Relaxed surfaces of Ca3CuAu6Ge4 (Imm2)

Miller indices refer to the conventional cell with roughly a = 4.5 Å, b = 13.2 Å, c = 9.5 Å. A slab's termination, or an adsorbate's site, needn't be the most stable one. Unless it was free, the lattice is the bulk crystal's, which may come from another functional.

A (010) slab (12 Au, 6 Ca, 2 Cu and 8 Ge atoms), relaxed in r2SCAN:
28
Lattice="4.4384 0 0 0 9.3329 0 0 0 26.9482" pbc="T T F"
Ca 0 9.318 7.624
Ge 0 6.124 7.866
Au 0 3.637 8.323
Ge 2.219 2.015 8.424
Au 2.219 7.273 8.39
Ca 2.219 4.769 10.099
Cu 2.219 0.029 10.184
Au 0 1.5 10.22
Au 0 7.789 10.172
Ge 2.219 2.102 11.814
Au 2.219 7.198 11.932
Au 0 3.614 12.128
Ge 0 6.108 12.551
Ca 0 0 12.858
Ca 2.219 4.667 14.09
Ge 2.219 1.441 14.397
Au 2.219 8.28 14.82
Au 0 2.531 15.016
Ge 0 6.768 15.134
Au 2.219 6.167 16.728
Ca 0 0.102 16.849
Au 2.219 3.123 16.776
Cu 0 4.696 16.764
Ge 0 6.682 18.524
Au 0 2.606 18.558
Au 2.219 8.304 18.625
Ge 2.219 1.457 19.082
Ca 2.219 4.651 19.324

A (011) slab (12 Au, 6 Ca, 2 Cu and 8 Ge atoms), relaxed in r2SCAN with the first 10 atoms held:
28
Lattice="4.4384 0 0 2.2192 8.0739 0 0 0 29.2977" pbc="T T F"
Au 4.438 2.832 11.963
Au 4.438 5.807 12.822
Ca 4.438 0.006 13.061
Ge 2.219 2.689 13.226
Ge 2.219 5.135 14.172
Au 2.219 0.987 15.126
Ca 4.438 3.212 15.315
Au 4.438 6.268 15.62
Ge 2.219 8.01 16.208
Cu 2.219 5.438 16.792
Au 2.219 6.527 7.616
Ca 2.219 0.553 7.743
Au 2.219 3.688 8.169
Ge 4.438 5.34 8.261
Cu 4.438 2.812 9.204
Au 4.438 0.117 10.003
Au 2.219 1.876 10.442
Ge 4.438 7.006 10.553
Ca 2.219 4.925 10.831
Au 2.219 2.802 17.604
Au 4.438 4.583 18.044
Ge 4.438 1.682 18.254
Ca 4.438 7.609 18.319
Au 2.219 5.517 19.611
Au 4.438 0.385 20.54
Ca 2.219 2.668 20.595
Ge 4.438 5.32 20.901
Ge 4.438 7.694 21.501

A (132) slab (24 Au, 12 Ca, 4 Cu and 16 Ge atoms), relaxed in r2SCAN with the first 28 atoms held:
56
Lattice="8.3733 0 0 -2.8486 12.5613 0 0 0 24.3856" pbc="T T F"
Ge 4.763 8.744 10.105
Ge -0.009 4.525 10.209
Au 1.951 9.459 10.442
Au 0.441 7.023 10.525
Ca 7.272 1.667 10.657
Ge 2.057 0.435 10.841
Ca 3.166 5.762 10.944
Cu 1.689 12.101 10.891
Au 4.248 11.022 11.145
Ca -0.955 9.873 11.216
Au 4.325 2.127 11.39
Au 1.632 3.014 11.446
Ge 6.006 4.467 11.354
Au 5.946 7.129 11.686
Ge -2.434 12.147 12.7
Ge 1.168 7.928 12.804
Au 5.976 0.301 13.037
Au 1.618 10.426 13.12
Ca 0.075 5.071 13.252
Ge 3.233 3.839 13.436
Cu 5.714 2.943 13.486
Ca 4.342 9.165 13.539
Au -0.1 1.864 13.74
Ca 3.07 0.715 13.811
Ge -1.191 7.871 13.949
Au 5.502 5.53 13.985
Au 2.809 6.418 14.041
Au -1.251 10.532 14.281
Ge 3.654 5.372 7.343
Ge 7.006 0.971 7.548
Ca 3.268 10.715 8.032
Au 7.564 3.33 8.092
Ge -1.948 9.669 8.122
Au 1.304 5.334 8.163
Ca 1.984 2.326 8.306
Ca 6.282 6.491 8.532
Au 3.03 7.559 8.61
Cu 0.234 8.817 8.624
Au 0.284 11.464 8.742
Ge 4.757 0.995 8.754
Au -2.469 12.142 8.831
Au 4.692 3.71 8.993
Ge 1.578 2.942 15.35
Ge 2.042 11.33 15.648
Au 5.419 1.286 15.706
Au 6.91 3.621 15.694
Cu 6.901 6.4 15.999
Ca 1.098 8.275 15.966
Ca 5.233 12.359 15.966
Au 0.797 5.229 16.123
Ca 4.085 4.22 16.397
Ge 4.58 7.188 16.396
Au 3.743 9.622 16.371
Au -1.877 8.982 16.531
Au 2.422 0.952 16.653
Ge -0.249 11.011 16.794

A (031) slab (18 Au, 9 Ca, 3 Cu and 12 Ge atoms), relaxed in r2SCAN with the first 14 atoms held:
42
Lattice="4.4384 0 0 2.2192 15.4724 0 0 0 26.5204" pbc="T T F"
Au 4.438 3.01 11.497
Ca 2.219 5.381 11.484
Ge 4.438 7.346 12.366
Au 2.219 8.614 12.447
Au 4.438 12.645 12.397
Ge 2.219 2.264 12.526
Cu 2.219 11.346 13.009
Au 4.438 15.319 13.342
Au 4.438 5.177 13.709
Au 4.438 9.966 13.658
Ge 2.219 13.872 13.767
Ca 4.438 1.691 14.602
Ge 2.219 3.927 14.553
Ca 2.219 7.038 15.036
Ca 2.22 13.907 7.69
Au 4.44 11.633 7.845
Ge 2.219 0.46 8.218
Au 4.438 1.608 8.504
Ge 2.221 10.887 8.547
Au 2.219 5.69 8.739
Cu 4.438 4.417 9.227
Au 2.22 8.462 9.179
Au 2.22 2.987 9.437
Ge 4.439 7.01 9.544
Au 4.44 13.88 9.81
Ca 4.439 10.108 10.624
Ge 2.22 12.465 10.685
Ca 4.439 0.105 11.081
Au 2.219 10.037 15.444
Ca 4.438 12.395 15.463
Au 2.219 0.191 16.38
Ge 2.219 14.319 16.417
Au 4.438 4.247 16.469
Ge 4.439 9.322 16.5
Cu 2.219 2.871 16.886
Au 4.438 6.891 17.278
Au 4.438 1.559 17.473
Ge 2.218 5.247 17.797
Au 2.219 12.086 17.857
Ca 2.219 8.828 18.493
Ge 4.439 10.932 18.56
Ca 4.439 13.995 18.663

A (121) slab (18 Au, 9 Ca, 3 Cu and 12 Ge atoms), relaxed in r2SCAN with the first 17 atoms held:
42
Lattice="8.3733 0 0 -4.0249 9.5185 0 0 0 25.0479" pbc="T T F"
Ca 4.246 3.889 10.689
Au 1.076 5.015 10.934
Cu -1.483 6.122 10.984
Ge 4.41 6.997 11.18
Ca 1.251 8.233 11.339
Ge 6.369 1.586 11.687
Au -1.696 8.475 12.169
Au 3.985 9.314 12.465
Ca 1.17 2.575 12.731
Au -1.555 3.903 12.672
Ge 2.767 5.673 12.737
Ge 4.01 1.218 12.772
Au -0.045 6.269 13.256
Au 3.951 3.689 13.818
Ca 5.423 6.456 14.114
Au 2.252 7.582 14.359
Cu -0.307 8.689 14.408
Ge 3.416 4.689 7.609
Au -0.349 2.573 7.765
Cu 5.542 3.596 7.932
Ca 0.152 5.608 7.935
Ge 1.044 8.519 8.232
Au 5.515 6.123 8.724
Ge 1.876 3.094 9.001
Au 2.761 6.8 9.04
Au 5.672 1.249 9.157
Ge -1.234 8.129 9.289
Ca 4.356 9.485 9.267
Au -1.251 3.75 9.99
Au 2.754 1.093 10.283
Ge -2.86 9.502 14.653
Ca 6.375 1.265 14.82
Ge -0.988 4.122 15.323
Au 0.776 2.334 15.671
Au 3.517 1.572 15.836
Ca 2.125 5.055 15.966
Au -0.6 6.506 16.119
Ge 5.009 3.689 16.272
Ge 3.688 8.383 16.389
Au 1.032 8.706 16.635
Au 4.763 6.134 16.942
Ca -1.89 8.942 17.376

A (021) slab (24 Au, 12 Ca, 4 Cu and 16 Ge atoms), relaxed in r2SCAN with the first 25 atoms held:
56
Lattice="4.4384 0 0 0 22.8487 0 0 0 25.1273" pbc="T T F"
Ca 2.219 12.996 10.667
Au 0 0.257 10.767
Au 0 10.663 11.092
Au 2.219 16.347 11.052
Cu 2.219 19.135 11.13
Ge 0 4.486 11.25
Ca 0 7.634 11.185
Ge 0 15.084 11.194
Ge 2.219 21.755 11.437
Ca 2.219 2.293 11.687
Au 0 17.889 12.01
Ge 2.219 10.107 12.235
Au 0 13.182 12.893
Au 2.219 5.072 12.993
Ca 0 20.609 13.358
Au 2.219 7.869 13.459
Au 0 1.111 13.743
Cu 0 3.899 13.821
Au 2.219 18.276 13.783
Ge 2.219 12.098 13.941
Ca 2.219 15.246 13.876
Ge 2.219 22.697 13.885
Ge 0 6.518 14.129
Ca 0 9.905 14.379
Au 2.219 2.653 14.701
Au 0 20.696 7.667
Au 2.219 12.656 7.871
Ca 0 5.452 8.058
Au 2.219 15.483 8.227
Ge 2.219 7.487 8.284
Ge 2.219 19.752 8.282
Au 0 8.716 8.434
Ge 0 14.284 8.523
Ca 2.219 0.013 8.553
Au 2.219 3.134 8.615
Cu 0 11.614 8.626
Ca 0 17.549 8.899
Au 2.219 10.193 9.201
Ge 0 2.47 9.428
Au 2.219 5.668 10.165
Au 0 20.294 10.442
Ge 0 17.752 14.914
Au 2.219 20.734 15.694
Au 0 12.745 15.807
Ca 2.219 5.335 16.135
Au 0 15.486 16.075
Cu 2.219 11.409 16.407
Au 0 3.014 16.494
Au 2.219 8.606 16.54
Ca 0 22.797 16.516
Ge 0 19.714 16.614
Ge 0 7.374 16.655
Ge 2.219 13.888 16.917
Ca 2.219 17.667 16.957
Au 0 10.21 17.109
Ge 2.219 2.162 17.299
